Relaxed structures: Pm-3m ZrRu(110) on Fm-3m TaN(100)

2 cells of ZrRu(110) on 3 of TaN(100), with [001] along [011]; the film is strained by +1.1% and −4.6% in the plane and +0.6% along its normal. The learned potential PET-MAD placed the film on the substrate, for up to three pairs of terminations. DFT then relaxed up to 6 Å on each side of the interface, with the rest of the substrate held and the rest of the film rigid, and the same atoms of each slab alone.

The interface (18 N, 10 Ru, 18 Ta and 10 Zr atoms), relaxed in r2SCAN+rVV10:
56
Lattice="3.1032 0 0 0 9.3095 0 0 0 38.4" pbc="T T F"
N 2.826 3.003 7.556
N 2.826 6.106 7.556
N 2.826 9.209 7.556
Ta 1.272 1.448 7.917
Ta 1.272 4.551 7.917
Ta 1.272 7.654 7.917
Ta 2.865 3.025 9.842
Ta 2.865 6.128 9.842
Ta 2.865 9.231 9.842
N 1.314 1.476 10.093
N 1.314 4.58 10.093
N 1.314 7.683 10.093
N 2.802 3.011 12.097
N 2.802 6.114 12.097
N 2.802 9.217 12.097
Ta 1.259 1.462 12.308
Ta 1.259 4.565 12.308
Ta 1.259 7.668 12.308
Ta 0.001 0.126 14.279
Ta 3.071 3.311 14.275
Ta 3.083 6.375 14.318
N 1.531 1.716 14.46
N 1.52 4.837 14.621
N 1.535 7.897 14.62
N 2.986 0.098 16.502
N 3.016 3.178 16.512
Ta 1.432 1.609 16.631
N 3.044 6.334 16.619
Ta 1.472 4.731 16.894
Ta 1.436 7.895 16.902
N 1.543 1.718 18.686
Ta 0.007 0.18 18.793
Ta 3.099 3.258 18.794
N 1.548 4.846 19.118
N 1.552 7.883 19.105
Ta 3.095 6.368 19.393
Zr 1.553 4.121 21.393
Zr 1.558 8.631 21.382
Ru 0.005 1.731 21.537
Ru 0.003 6.375 21.814
Zr 1.557 1.721 23.773
Ru 0.005 4.054 23.872
Ru 0.007 8.7 23.868
Zr 1.557 6.378 23.958
Ru 0.006 1.722 26.183
Zr 1.558 4.049 26.183
Ru 0.006 6.377 26.183
Zr 1.558 8.704 26.183
Zr 1.561 1.721 28.536
Ru 0.007 4.047 28.518
Zr 1.561 6.376 28.536
Ru 0.007 8.702 28.518
Ru 0.013 1.718 30.62
Ru 0.013 6.373 30.62
Zr 1.564 4.049 30.876
Zr 1.564 8.704 30.876

The strained slab of Pm-3m ZrRu(110) alone (10 Ru and 10 Zr atoms), relaxed in r2SCAN+rVV10:
20
Lattice="3.1032 0 0 0 9.3095 0 0 0 22.4" pbc="T T F"
Zr 1.329 3.803 6.531
Zr 1.329 8.457 6.531
Ru 2.88 1.475 6.74
Ru 2.88 6.13 6.74
Zr 1.329 1.475 8.869
Ru 2.88 3.802 8.88
Zr 1.329 6.13 8.869
Ru 2.88 8.457 8.88
Ru 2.88 1.475 11.198
Zr 1.329 3.802 11.198
Ru 2.88 6.13 11.198
Zr 1.329 8.457 11.198
Ru 2.88 3.8 13.533
Ru 2.88 8.455 13.533
Zr 1.332 1.474 13.552
Zr 1.332 6.129 13.552
Ru 2.887 1.471 15.635
Ru 2.887 6.126 15.635
Zr 1.334 3.802 15.892
Zr 1.334 8.457 15.892
